Relaxed structures: I4/mmm Sr4P2O(101) on P-3m1 CaMg2Sb2(10-11)

1 cell of Sr4P2O(101) on 1 of CaMg2Sb2(10-11), with [010] along [1-210]; the film is strained by +2.6% and −3.0% in the plane and +0.0% along its normal. The learned potential PET-MAD placed the film on the substrate, for up to three pairs of terminations. DFT then relaxed up to 6 Å on each side of the interface, with the rest of the substrate held and the rest of the film rigid, and the same atoms of each slab alone.

The interface (7 Ca, 14 Mg, 5 O, 10 P, 14 Sb and 20 Sr atoms), relaxed in r2SCAN+rVV10:
70
Lattice="4.6518 0 0 -2.3259 8.547 0 0 0 60.48" pbc="T T F"
Mg -0.001 2.035 7.401
Sb 2.325 3.494 7.766
Ca -0.001 5.756 8.242
Sb 2.325 7.971 8.336
Mg 2.325 0.816 9.208
Mg 2.328 3.855 10.605
Sb 0 5.334 11.38
Ca 2.326 7.624 11.645
Sb 2.326 1.319 11.993
Mg 0 2.77 12.74
Mg 0 5.781 14.176
Sb 2.326 7.232 14.924
Ca 2.326 0.952 15.235
Sb 0 3.218 15.546
Mg 2.326 4.669 16.293
Mg 2.326 7.68 17.729
Sb 2.326 0.584 18.477
Ca 0 2.85 18.788
Sb 2.326 5.117 19.099
Mg 0 6.568 19.846
Mg 2.326 1.032 21.282
Sb 0 2.482 22.03
Ca 2.326 4.749 22.341
Sb 0 7.016 22.652
Mg 2.326 8.467 23.399
Mg 0 2.93 24.835
Sb 2.326 4.352 25.578
Ca -0.001 6.632 25.828
Sb -0.003 0.395 26.206
Mg 2.324 1.829 27.062
Mg 2.325 4.811 28.372
Sb -0.001 6.289 28.921
Ca -0.003 0.033 29.378
Sb 2.324 2.357 30.038
Mg -0.001 4.131 30.751
O 2.323 8.127 31.633
Sr -0.003 7.66 31.739
Sr -0.004 1.634 32.873
P -0.003 4.66 33.335
Sr 2.323 6.546 33.671
P 2.322 0.387 34.651
Sr 2.323 3.424 35.488
O 2.323 5.958 36.05
Sr -0.003 6.211 36.132
Sr -0.004 0.345 36.948
P -0.003 3.292 37.812
Sr 2.322 5.44 38.439
P -0.005 7.588 39.068
Sr 2.325 1.991 39.931
Sr -0.004 4.731 40.735
O 2.322 4.736 40.736
Sr 2.322 7.474 41.54
P -0.002 1.874 42.404
Sr 2.322 4.022 43.031
P -0.005 6.17 43.66
Sr 2.325 0.573 44.523
Sr -0.004 3.314 45.327
O 2.322 3.318 45.328
Sr 2.322 6.056 46.131
P -0.003 0.456 46.995
Sr 2.322 2.604 47.622
P -0.005 4.753 48.251
Sr -0.002 7.822 49.159
Sr -0.002 1.903 49.93
O 2.324 1.793 49.982
Sr 2.32 4.715 50.505
P 2.313 7.687 51.648
P -0.004 3.588 52.415
Sr 2.328 1.625 52.489
Sr -0.015 6.339 53.103

The slab of P-3m1 CaMg2Sb2(10-11) alone (7 Ca, 14 Mg and 14 Sb atoms), relaxed in r2SCAN+rVV10:
35
Lattice="4.6518 0 0 -2.3259 8.547 0 0 0 35.84" pbc="T T F"
Mg -0.001 2.035 6.55
Sb 2.325 3.494 6.915
Ca -0.001 5.756 7.391
Sb 2.325 7.971 7.485
Mg 2.325 0.816 8.357
Mg 2.328 3.855 9.754
Sb 0 5.334 10.529
Ca 2.326 7.624 10.793
Sb 2.326 1.319 11.141
Mg 0 2.77 11.889
Mg 0 5.781 13.325
Sb 2.326 7.232 14.072
Ca 2.326 0.952 14.383
Sb 0 3.218 14.694
Mg 2.326 4.669 15.442
Mg 2.326 7.68 16.878
Sb 2.326 0.584 17.625
Ca 0 2.85 17.936
Sb 2.326 5.117 18.247
Mg 0 6.568 18.995
Mg 2.326 1.032 20.431
Sb 0 2.482 21.178
Ca 2.326 4.749 21.489
Sb 0 7.016 21.8
Mg 2.326 8.467 22.548
Mg 0 2.93 23.984
Sb 2.327 4.38 24.715
Ca -0.001 6.628 25.07
Sb -0.003 0.369 25.341
Mg 2.324 1.84 26.119
Mg 2.325 4.889 27.507
Sb 0 6.286 28.388
Ca 2.324 8.491 28.461
Sb 2.323 2.201 28.966
Mg -0.003 3.668 29.312

The strained slab of I4/mmm Sr4P2O(101) alone (5 O, 10 P and 20 Sr atoms), relaxed in r2SCAN+rVV10:
35
Lattice="4.6518 0 0 -2.3259 8.547 0 0 0 35.84" pbc="T T F"
Sr 0 7.295 7.138
O 2.325 7.992 7.26
Sr -0.001 1.575 8.429
P 0 4.657 9.067
Sr 2.326 6.652 9.398
P 2.324 0.41 10.082
Sr 2.326 3.383 11.029
Sr -0.001 6.175 11.796
O 2.325 6.336 11.807
Sr -0.001 0.341 12.579
P 0 3.288 13.443
Sr 2.325 5.436 14.07
P -0.002 7.584 14.699
Sr 2.328 1.987 15.562
Sr -0.001 4.728 16.366
O 2.325 4.732 16.367
Sr 2.325 7.47 17.171
P 0 1.87 18.035
Sr 2.325 4.018 18.662
P -0.002 6.167 19.291
Sr 2.328 0.569 20.154
Sr -0.001 3.31 20.958
O 2.325 3.314 20.959
Sr 2.325 6.053 21.762
P 0 0.452 22.627
Sr 2.325 2.6 23.253
P -0.002 4.749 23.882
Sr 0.001 7.818 24.79
O 2.327 1.789 25.613
Sr 0.001 1.899 25.561
Sr 2.323 4.711 26.136
P 2.316 7.683 27.279
P -0.001 3.584 28.046
Sr 2.331 1.621 28.12
Sr -0.012 6.335 28.734

The interface (7 Ca, 14 Mg, 5 O, 10 P, 14 Sb and 20 Sr atoms), relaxed in r2SCAN+rVV10:
70
Lattice="4.6518 0 0 -2.3259 8.547 0 0 0 60.48" pbc="T T F"
Mg -0.001 2.035 6.906
Sb 2.325 3.494 7.271
Ca -0.001 5.756 7.747
Sb 2.325 7.971 7.841
Mg 2.325 0.816 8.713
Mg 2.328 3.855 10.11
Sb 0 5.334 10.885
Ca 2.326 7.624 11.15
Sb 2.326 1.319 11.498
Mg 0 2.77 12.245
Mg 0 5.781 13.681
Sb 2.326 7.232 14.429
Ca 2.326 0.952 14.74
Sb 0 3.218 15.051
Mg 2.326 4.669 15.798
Mg 2.326 7.68 17.234
Sb 2.326 0.584 17.982
Ca 0 2.85 18.293
Sb 2.326 5.117 18.604
Mg 0 6.568 19.351
Mg 2.326 1.032 20.787
Sb 0 2.482 21.535
Ca 2.326 4.749 21.846
Sb 0 7.016 22.157
Mg 2.326 8.467 22.904
Mg 0 2.93 24.34
Sb 2.327 4.372 25.121
Ca -0.001 6.614 25.429
Sb -0.004 0.355 25.665
Mg 2.323 1.808 26.451
Mg 2.325 4.802 27.963
Ca 4.648 0 28.743
Sb 0 6.277 28.72
Sb 2.32 2.176 29.267
Mg -0.005 3.706 30.199
Sr -0.005 6.873 31.997
Sr 2.319 1.995 32.618
P -0.007 4.038 32.677
P 2.32 8.144 33.552
Sr 2.319 5.095 34.594
O 2.319 2.459 35.086
Sr -0.007 2.26 35.154
Sr -0.006 8.194 35.982
P -0.007 5.227 36.918
Sr 2.319 3.057 37.458
P -0.008 0.909 38.087
Sr 2.322 6.507 38.95
Sr -0.007 3.766 39.754
O 2.319 3.762 39.755
Sr 2.319 1.023 40.558
P -0.005 6.623 41.422
Sr 2.32 4.475 42.049
P -0.008 2.327 42.678
Sr 2.322 7.925 43.542
Sr -0.007 5.184 44.345
O 2.319 5.179 44.346
Sr 2.319 2.441 45.15
P -0.005 8.041 46.014
Sr 2.32 5.893 46.641
P -0.008 3.745 47.27
Sr -0.004 0.795 48.133
Sr -0.006 6.638 48.915
O 2.32 6.744 48.904
Sr 2.32 3.86 49.679
P 2.318 0.88 50.609
Sr 2.319 7.103 51.313
P -0.011 5.109 51.652
Sr -0.006 2.01 52.306
O 2.317 8.416 53.415
Sr -0.007 7.718 53.604

The strained slab of I4/mmm Sr4P2O(101) alone (5 O, 10 P and 20 Sr atoms), relaxed in r2SCAN+rVV10:
35
Lattice="4.6518 0 0 -2.3259 8.547 0 0 0 35.84" pbc="T T F"
Sr -0.019 6.809 7.146
Sr 2.31 2.098 7.744
P -0.017 4.053 7.813
P 2.307 8.149 8.574
Sr 2.308 5.157 9.724
O 2.31 2.284 10.212
Sr -0.016 2.329 10.271
Sr -0.016 8.262 11.077
P -0.016 5.224 12.034
Sr 2.311 3.044 12.572
P -0.017 0.896 13.201
Sr 2.313 6.493 14.064
O 2.311 3.748 14.869
Sr -0.016 3.753 14.868
Sr 2.31 1.01 15.673
P -0.014 6.61 16.537
Sr 2.311 4.462 17.163
P -0.017 2.314 17.792
Sr 2.313 7.911 18.656
Sr -0.016 5.17 19.46
O 2.311 5.166 19.461
Sr 2.31 2.428 20.264
P -0.014 8.028 21.128
Sr 2.311 5.88 21.755
P -0.017 3.731 22.384
Sr -0.013 0.782 23.247
Sr -0.015 6.625 24.029
O 2.311 6.731 24.018
Sr 2.311 3.846 24.794
P 2.309 0.867 25.723
Sr 2.31 7.089 26.427
P -0.02 5.096 26.767
Sr -0.015 1.997 27.42
O 2.309 8.402 28.529
Sr -0.016 7.704 28.718
